Relaxed crystal structures

Ba5Ge2N6 (C2/m), relaxed in r2SCAN+rVV10:
{"group": "C2/m", "cell": {"a": 7.283, "b": 10.868, "c": 6.778, "beta": 100.54}, "sites": [["Ba", "4g", 0, 0.2845, 0], ["Ba", "4h", 0, 0.1699, 0.5], ["Ba", "2d", 0, 0.5, 0.5], ["Ge", "4i", 0.1584, 0, 0.1383], ["N", "4i", 0.1101, 0, 0.8489], ["N", "8j", 0.2684, 0.145, 0.2588]]}

Ba5Ge2N6 (C2/c), relaxed in r2SCAN+rVV10:
{"group": "C2/c", "cell": {"a": 10.615, "b": 6.946, "c": 14.274, "beta": 99.92}, "sites": [["Ba", "4e", 0, 0.1132, 0.25], ["Ba", "8f", 0.0548, 0.2315, 0.9935], ["Ba", "8f", 0.1564, 0.4258, 0.7122], ["Ge", "8f", 0.2248, 0.3675, 0.4247], ["N", "8f", 0.0624, 0.4527, 0.3744], ["N", "8f", 0.1491, 0.0586, 0.6461], ["N", "8f", 0.216, 0.0853, 0.4424]]}

Ba5BeB2N6 (I4/mmm), relaxed in r2SCAN+rVV10:
{"group": "I4/mmm", "cell": {"a": 8.086, "c": 8.341}, "sites": [["Ba", "2a", 0, 0, 0], ["Ba", "8f", 0.25, 0.25, 0.25], ["Be", "2b", 0, 0, 0.5], ["B", "4c", 0, 0.5, 0], ["N", "4e", 0, 0, 0.3163], ["N", "8i", 0.3336, 0, 0]]}

Ba5SiB2N6 (Imm2), relaxed in r2SCAN+rVV10:
{"group": "Imm2", "cell": {"a": 8.27, "b": 8.063, "c": 8.352}, "sites": [["Ba", "2a", 0, 0, 0], ["Ba", "8e", 0.2487, 0.2486, 0.2533], ["Si", "2b", 0, 0.5, 0.5411], ["B", "2b", 0, 0.5, 0.0182], ["B", "2a", 0, 0, 0.4996], ["N", "4c", 0.3171, 0, 0.9541], ["N", "4d", 0, 0.3325, 0.0201], ["N", "2a", 0, 0, 0.337], ["N", "2a", 0, 0, 0.6613]]}

Ba5B3N6 (Im-3m), relaxed in r2SCAN+rVV10:
{"group": "Im-3m", "cell": {"a": 8.109}, "sites": [["Ba", "2a", 0, 0, 0], ["Ba", "8c", 0.25, 0.25, 0.25], ["B", "6b", 0, 0.5, 0.5], ["N", "12e", 0.3334, 0, 0]]}

Ba5BeB2N6 (P4/mmm), relaxed in r2SCAN+rVV10:
{"group": "P4/mmm", "cell": {"a": 8.22, "c": 8.084}, "sites": [["Ba", "1a", 0, 0, 0], ["Ba", "1d", 0.5, 0.5, 0.5], ["Ba", "8r", 0.2462, 0.2462, 0.2417], ["Be", "2f", 0, 0.5, 0], ["B", "1b", 0, 0, 0.5], ["B", "1c", 0.5, 0.5, 0], ["B", "2e", 0, 0.5, 0.5], ["N", "4l", 0.3159, 0, 0], ["N", "2g", 0, 0, 0.3339], ["N", "2h", 0.5, 0.5, 0.1668], ["N", "4o", 0.1647, 0.5, 0.5]]}

Ba10CuB5N12 (P4/mmm), relaxed in r2SCAN:
{"group": "P4/mmm", "cell": {"a": 8.12, "c": 8.471}, "sites": [["Ba", "1a", 0, 0, 0], ["Ba", "1d", 0.5, 0.5, 0.5], ["Ba", "8r", 0.2429, 0.2429, 0.2501], ["Cu", "1b", 0, 0, 0.5], ["B", "2f", 0, 0.5, 0], ["B", "1c", 0.5, 0.5, 0], ["B", "2e", 0, 0.5, 0.5], ["N", "4l", 0.3345, 0, 0], ["N", "2g", 0, 0, 0.2908], ["N", "2h", 0.5, 0.5, 0.1605], ["N", "4o", 0.1662, 0.5, 0.5]]}

Ba10CuB5N12 (Imma), relaxed in r2SCAN+rVV10:
{"group": "Imma", "cell": {"a": 16.185, "b": 11.633, "c": 11.695}, "sites": [["Ba", "4e", 0, 0.25, 0.2674], ["Ba", "4d", 0.25, 0.25, 0.75], ["Ba", "16j", 0.1219, 0.0029, 0.242], ["Ba", "8i", 0.1163, 0.25, 0.0098], ["Ba", "8i", 0.1274, 0.25, 0.5007], ["Cu", "4a", 0, 0, 0], ["B", "4b", 0, 0, 0.5], ["B", "4c", 0.25, 0.25, 0.25], ["B", "4e", 0, 0.25, 0.7475], ["B", "8f", 0.2502, 0, 0], ["N", "8h", 0, 0.0998, 0.1154], ["N", "8h", 0, 0.0871, 0.4251], ["N", "8i", 0.1672, 0.25, 0.2575], ["N", "8i", 0.0834, 0.25, 0.7472], ["N", "16j", 0.2502, 0.0836, 0.9194]]}

Ba10CuB5N12 (P42/mnm), relaxed in r2SCAN:
{"group": "P4_2/mnm", "cell": {"a": 11.705, "c": 8.135}, "sites": [["Ba", "4f", 0.2597, 0.2597, 0], ["Ba", "16k", 0.0062, 0.2467, 0.2409], ["Cu", "2a", 0, 0, 0], ["B", "2b", 0, 0, 0.5], ["B", "4c", 0, 0.5, 0], ["B", "4g", 0.754, 0.246, 0], ["N", "4f", 0.1088, 0.1088, 0], ["N", "4f", 0.419, 0.419, 0], ["N", "8i", 0.0807, 0.4175, 0], ["N", "8j", 0.2541, 0.2541, 0.3345]]}

Ba10CuB5N12 (Pnnm), relaxed in r2SCAN+rVV10:
{"group": "Pnnm", "cell": {"a": 11.586, "b": 11.602, "c": 8.102}, "sites": [["Ba", "4g", 0.2625, 0.2611, 0], ["Ba", "8h", 0.0084, 0.2325, 0.2414], ["Ba", "8h", 0.2619, 0.0071, 0.2418], ["Cu", "2a", 0, 0, 0], ["B", "2b", 0, 0, 0.5], ["B", "2c", 0, 0.5, 0], ["B", "2d", 0, 0.5, 0.5], ["B", "4g", 0.7557, 0.2438, 0], ["N", "4g", 0.1182, 0.1011, 0], ["N", "4g", 0.3974, 0.4468, 0], ["N", "4g", 0.0683, 0.4056, 0], ["N", "4g", 0.4325, 0.0947, 0], ["N", "8h", 0.2556, 0.2564, 0.3338]]}

Ba10CuB5N12 (C2/m), relaxed in r2SCAN:
{"group": "C2/m", "cell": {"a": 16.556, "b": 16.259, "c": 11.676, "beta": 134.83}, "sites": [["Ba", "4i", 0.2674, 0, 0.0165], ["Ba", "4f", 0.25, 0.25, 0.5], ["Ba", "8j", 0.2381, 0.1216, 0.2345], ["Ba", "8j", 0.245, 0.122, 0.7471], ["Ba", "8j", 0.0102, 0.1162, 0.7572], ["Ba", "8j", 0.5009, 0.1274, 0.255], ["Cu", "2a", 0, 0, 0], ["Cu", "2c", 0, 0, 0.5], ["B", "2d", 0, 0.5, 0.5], ["B", "2b", 0, 0.5, 0], ["B", "4e", 0.25, 0.25, 0], ["B", "4i", 0.7479, 0, 0.4989], ["B", "4g", 0, 0.2505, 0], ["B", "4h", 0, 0.2499, 0.5], ["N", "4i", 0.1106, 0, 1.0056], ["N", "4i", 0.12, 0, 0.714], ["N", "4i", 0.4185, 0, 0.3381], ["N", "4i", 0.4338, 0, 0.0273], ["N", "8j", 0.2576, 0.1675, 0.0076], ["N", "8j", 0.7476, 0.0831, 0.4987], ["N", "8j", 0.9227, 0.2503, 0.8366], ["N", "8j", 0.9168, 0.25, 0.4972]]}

Ba10CuB5N12 (I-42m), relaxed in r2SCAN:
{"group": "I-42m", "cell": {"a": 11.709, "c": 16.256}, "sites": [["Ba", "8f", 0.2403, 0, 0], ["Ba", "8g", 0.2542, 0, 0.5], ["Ba", "8i", 0.2427, 0.2427, 0.3749], ["Ba", "16j", 0.0041, 0.2464, 0.7562], ["Cu", "4e", 0, 0, 0.1259], ["B", "4e", 0, 0, 0.3762], ["B", "8h", 0, 0.5, 0.1245], ["B", "8i", 0.249, 0.249, 0.625], ["N", "8i", 0.0811, 0.0811, 0.3763], ["N", "8i", 0.1082, 0.1082, 0.8741], ["N", "8i", 0.2442, 0.2442, 0.5423], ["N", "8i", 0.2462, 0.2462, 0.2077], ["N", "16j", 0.0775, 0.4145, 0.3756]]}

Ba10CuB5N12 (P42/m), relaxed in r2SCAN:
{"group": "P4_2/m", "cell": {"a": 8.256, "c": 16.278}, "sites": [["Ba", "2a", 0, 0, 0], ["Ba", "2f", 0.5, 0.5, 0.25], ["Ba", "8k", 0.2397, 0.2609, 0.12], ["Ba", "8k", 0.2639, 0.7755, 0.1235], ["Cu", "2d", 0.5, 0, 0], ["B", "2c", 0, 0.5, 0], ["B", "2e", 0, 0, 0.25], ["B", "2b", 0.5, 0.5, 0], ["B", "4i", 0, 0.5, 0.2524], ["N", "4j", 0.292, 0.0484, 0], ["N", "4j", 0.9678, 0.3398, 0], ["N", "4g", 0, 0, 0.1674], ["N", "4h", 0.5, 0.5, 0.083], ["N", "8k", 0.163, 0.518, 0.2529]]}

Ba10CuB5N12 (C2/m), relaxed in r2SCAN+rVV10:
{"group": "C2/m", "cell": {"a": 16.401, "b": 16.202, "c": 11.59, "beta": 134.84}, "sites": [["Ba", "4i", 0.2683, 0, 0.0155], ["Ba", "4f", 0.25, 0.25, 0.5], ["Ba", "8j", 0.2298, 0.1222, 0.2253], ["Ba", "8j", 0.2557, 0.1221, 0.7554], ["Ba", "8j", 0.0096, 0.1167, 0.7487], ["Ba", "8j", 0.5019, 0.1272, 0.2673], ["Cu", "2a", 0, 0, 0], ["Cu", "2c", 0, 0, 0.5], ["B", "2d", 0, 0.5, 0.5], ["B", "2b", 0, 0.5, 0], ["B", "4e", 0.25, 0.25, 0], ["B", "4i", 0.7497, 0, 0.503], ["B", "4g", 0, 0.2513, 0], ["B", "4h", 0, 0.249, 0.5], ["N", "4i", 0.1019, 0, 0.9864], ["N", "4i", 0.1292, 0, 0.7124], ["N", "4i", 0.4069, 0, 0.3389], ["N", "4i", 0.4519, 0, 0.0571], ["N", "8j", 0.2591, 0.1673, 0.0087], ["N", "8j", 0.7496, 0.0834, 0.5032], ["N", "8j", 0.929, 0.2507, 0.8366], ["N", "8j", 0.9096, 0.2496, 0.4831]]}
